Relaxed structures: P6222 NbGe2(0001) on F-43m InAs(111)A

3 cells of NbGe2(0001) on 4 of InAs(111)A, with [01-10] along [10-1]; the film is strained by +0.3% and +0.3% in the plane and +0.1% along its normal. The learned potential PET-MAD placed the film on the substrate, for up to three pairs of terminations. DFT then relaxed up to 6 Å on each side of the interface, with the rest of the substrate held and the rest of the film rigid, and the same atoms of each slab alone.

The interface (28 As, 36 Ge, 28 In and 18 Nb atoms), relaxed in r2SCAN+rVV10:
110
Lattice="8.6093 0 0 -4.3047 7.4559 0 0 0 50.4" pbc="T T F"
As 4.307 2.415 6.929
As -2.089 6.244 6.928
As 2.097 6.245 6.928
In 2.574 3.971 8.105
In 6.053 3.959 8.097
In 4.309 6.977 8.097
In 0.003 7.455 8.094
As 0 0.017 10.688
As -2.137 3.715 10.693
As 2.136 3.714 10.695
As 0 7.451 10.723
In 2.167 1.229 11.577
In 6.443 1.23 11.577
In -0.002 4.984 11.578
In 4.304 4.97 11.587
As 2.152 1.243 14.213
As 6.457 1.243 14.213
As 0 4.971 14.213
As 4.305 4.971 14.213
In 0 2.485 15.091
In 4.305 2.485 15.091
In -2.152 6.213 15.091
In 2.152 6.213 15.091
As 0 2.485 17.727
As 4.305 2.485 17.727
As -2.152 6.213 17.727
As 2.152 6.213 17.727
In 0 0 18.606
In 4.305 0 18.606
In -2.152 3.728 18.606
In 2.152 3.728 18.606
As 0 0 21.242
As 4.305 0 21.242
As -2.152 3.728 21.242
As 2.152 3.728 21.242
In 2.152 1.243 22.121
In 6.457 1.243 22.121
In 0 4.971 22.121
In 4.305 4.971 22.121
As 2.152 1.243 24.757
As 6.457 1.243 24.757
As 0 4.971 24.757
As 4.305 4.971 24.757
In -0.014 2.478 25.563
In 4.324 2.474 25.571
In -2.154 6.215 25.712
In 2.147 6.245 25.683
As -0.124 2.735 28.134
As 4.447 2.487 28.165
In 2.229 3.87 28.431
As -2.274 6.25 28.4
As 2.107 6.474 28.395
In 0.014 0.327 29.223
In 4.12 0.084 29.402
In 6.375 3.798 29.538
As 2.207 2.62 30.778
Ge 8.05 0.511 31.942
Ge -0.445 5.571 31.948
Ge 5.267 0.475 32.06
Ge 5.082 5.49 32.056
Nb 2.372 0.371 32.218
Ge 4.036 3.054 32.185
Ge 0.467 3.194 32.234
Nb 6.571 2.948 32.32
Nb 2.285 5.404 32.298
Ge 2.985 1.723 34.363
Ge 1.596 4.137 34.44
Ge -1.334 4.274 34.424
Ge -2.736 6.605 34.396
Nb 0.142 6.683 34.43
Ge 3.002 6.714 34.397
Nb 0.129 1.658 34.458
Ge 5.911 1.656 34.466
Nb 4.412 4.208 34.515
Ge 1.6 1.716 36.677
Nb 4.426 1.687 36.691
Ge 7.294 1.663 36.691
Ge 2.966 4.139 36.717
Nb 0.129 4.173 36.696
Ge 5.911 4.203 36.697
Ge -1.324 6.643 36.672
Ge 1.597 6.686 36.669
Nb 4.436 6.663 36.698
Nb 2.284 0.447 38.95
Ge 5.178 0.449 38.948
Ge 0.873 2.934 38.948
Nb 6.589 2.933 38.95
Nb 2.284 5.418 38.95
Ge 5.178 5.419 38.948
Ge 8.001 0.446 38.953
Ge 3.696 2.931 38.953
Ge -0.608 5.416 38.953
Nb 0.13 1.692 41.165
Ge 2.958 1.706 41.215
Ge 5.915 1.671 41.212
Ge -1.347 4.192 41.215
Ge 1.611 4.157 41.212
Nb 4.435 4.177 41.165
Ge -2.694 6.642 41.212
Nb 0.13 6.662 41.165
Ge 2.958 6.677 41.215
Nb 4.437 1.696 43.31
Nb 0.133 4.181 43.31
Nb 4.437 6.666 43.31
Ge 1.533 1.667 43.538
Ge 7.332 1.726 43.539
Ge 3.027 4.211 43.539
Ge 5.837 4.152 43.538
Ge 1.533 6.638 43.538
Ge -1.278 6.697 43.539

The strained slab of P6222 NbGe2(0001) alone (36 Ge and 18 Nb atoms), relaxed in r2SCAN+rVV10:
54
Lattice="8.6093 0 0 -4.3047 7.4559 0 0 0 25.6" pbc="T T F"
Ge 4.896 4.986 6.735
Ge -0.285 5.973 6.699
Ge 3.56 2.909 7.045
Ge 0.598 2.982 7.032
Ge 8.293 0.423 7.078
Ge 5.276 0.627 7.064
Nb 2.355 0.533 7.258
Nb 6.533 2.961 7.272
Nb 2.301 5.478 7.295
Ge -1.302 4.313 9.338
Ge -2.729 6.634 9.329
Ge 5.891 1.719 9.428
Ge 2.984 1.778 9.421
Ge 1.547 4.16 9.365
Nb 4.418 4.237 9.428
Nb 0.16 6.712 9.423
Ge 3.021 6.789 9.382
Nb 0.128 1.75 9.495
Ge 2.969 4.208 11.646
Ge 5.905 4.262 11.633
Ge -1.331 6.687 11.631
Nb 4.437 1.747 11.685
Ge 7.281 1.727 11.686
Ge 1.599 1.763 11.682
Nb 0.124 4.223 11.676
Ge 1.598 6.74 11.651
Nb 4.452 6.724 11.676
Nb 2.286 0.503 13.926
Ge 5.179 0.504 13.925
Ge 8.003 0.501 13.929
Ge 0.875 2.99 13.925
Ge 3.698 2.986 13.929
Nb 6.59 2.988 13.926
Ge -0.607 5.472 13.929
Nb 2.286 5.473 13.926
Ge 5.179 5.475 13.925
Nb 0.132 1.747 16.142
Nb 4.436 4.232 16.142
Nb 0.132 6.718 16.142
Ge 5.917 1.727 16.189
Ge 2.959 1.762 16.191
Ge -1.346 4.247 16.191
Ge 1.612 4.212 16.189
Ge -2.692 6.697 16.189
Ge 2.959 6.732 16.191
Nb 4.439 1.751 18.287
Nb 0.134 4.237 18.287
Nb 4.439 6.722 18.287
Ge 1.534 1.723 18.515
Ge 7.333 1.781 18.516
Ge 5.839 4.208 18.515
Ge 3.029 4.267 18.516
Ge 1.534 6.693 18.515
Ge -1.276 6.752 18.516

The interface (28 As, 36 Ge, 28 In and 18 Nb atoms), relaxed in r2SCAN+rVV10:
110
Lattice="8.6093 0 0 -4.3047 7.4559 0 0 0 50.4" pbc="T T F"
In 0.003 7.455 6.829
As 0 2.475 7.859
As 4.303 2.349 8.338
As -2.032 6.274 8.339
As 2.045 6.272 8.336
In 0.004 0.141 9.035
In -2.024 3.646 9.032
In 2.021 3.648 9.036
In 0.009 7.454 9.678
As -2.154 3.729 11.734
As 2.155 3.73 11.736
As 4.305 7.451 11.734
As 4.305 0.002 12.167
In 2.152 1.243 12.694
In 6.457 1.243 12.694
In 0 4.971 12.694
In 4.305 4.971 12.694
As 2.152 1.243 15.329
As 6.457 1.243 15.329
As 0 4.971 15.329
As 4.305 4.971 15.329
In 0 2.485 16.208
In 4.305 2.485 16.208
In -2.152 6.213 16.208
In 2.152 6.213 16.208
As 0 2.485 18.844
As 4.305 2.485 18.844
As -2.152 6.213 18.844
As 2.152 6.213 18.844
In 0 0 19.723
In 4.305 0 19.723
In -2.152 3.728 19.723
In 2.152 3.728 19.723
As 0 0 22.359
As 4.305 0 22.359
As -2.152 3.728 22.359
As 2.152 3.728 22.359
In 2.152 1.243 23.238
In 6.457 1.243 23.238
In 0 4.971 23.238
In 4.305 4.971 23.238
As 4.098 5.036 25.848
As 2.22 1.057 25.862
As 6.598 1.382 25.861
As -0.008 4.981 25.949
In 4.313 2.507 26.496
In 0.247 2.482 26.824
In -2.292 6.008 26.848
In 2.023 6.435 26.856
As 4.425 2.587 29.062
As 0.494 2.357 29.544
As -2.733 6.154 29.51
In 2.401 4.195 29.627
As 2.183 6.858 29.6
In 3.855 0.082 29.701
In -1.808 3.663 29.756
Ge 4.189 2.257 32.097
Ge 6.978 2.334 32.208
Ge 2.954 4.714 32.236
Ge -0.096 4.859 32.206
Nb 1.377 7.301 32.242
Ge 4.246 7.406 32.2
Nb 1.303 2.343 32.25
Nb 5.735 4.935 32.268
Ge -1.454 7.354 32.276
Ge 4.97 3.536 34.437
Ge 0.665 1.071 34.477
Ge 6.358 1.126 34.489
Nb -0.776 3.578 34.51
Ge 2.069 3.6 34.464
Ge 0.676 6.036 34.457
Ge -2.235 6.106 34.497
Nb 3.512 6.079 34.511
Nb 3.523 1.109 34.594
Ge 0.674 3.63 36.748
Ge 6.357 3.561 36.737
Ge 2.065 6.041 36.744
Ge 4.986 6.111 36.743
Ge 2.056 1.075 36.769
Ge 4.992 1.144 36.766
Nb 7.825 1.105 36.756
Nb 3.52 3.591 36.751
Nb -0.773 6.088 36.754
Ge 7.089 2.349 39.012
Nb 1.372 2.351 39.008
Ge 4.266 2.353 39.007
Ge -0.039 4.838 39.007
Ge 2.784 4.835 39.012
Nb 5.677 4.837 39.008
Ge -1.52 7.32 39.012
Nb 1.372 7.322 39.008
Ge 4.266 7.323 39.007
Nb 3.523 1.11 41.224
Nb -0.782 3.596 41.224
Nb 3.523 6.081 41.224
Ge 0.699 1.09 41.271
Ge 6.35 1.125 41.274
Ge 2.045 3.61 41.274
Ge 5.003 3.575 41.271
Ge -2.259 6.095 41.274
Ge 0.699 6.061 41.271
Nb 7.83 1.114 43.369
Nb 3.525 3.599 43.369
Nb -0.779 6.085 43.369
Ge 2.115 1.145 43.598
Ge 4.925 1.086 43.597
Ge 0.621 3.571 43.597
Ge 6.42 3.63 43.598
Ge 2.115 6.115 43.598
Ge 4.925 6.056 43.597
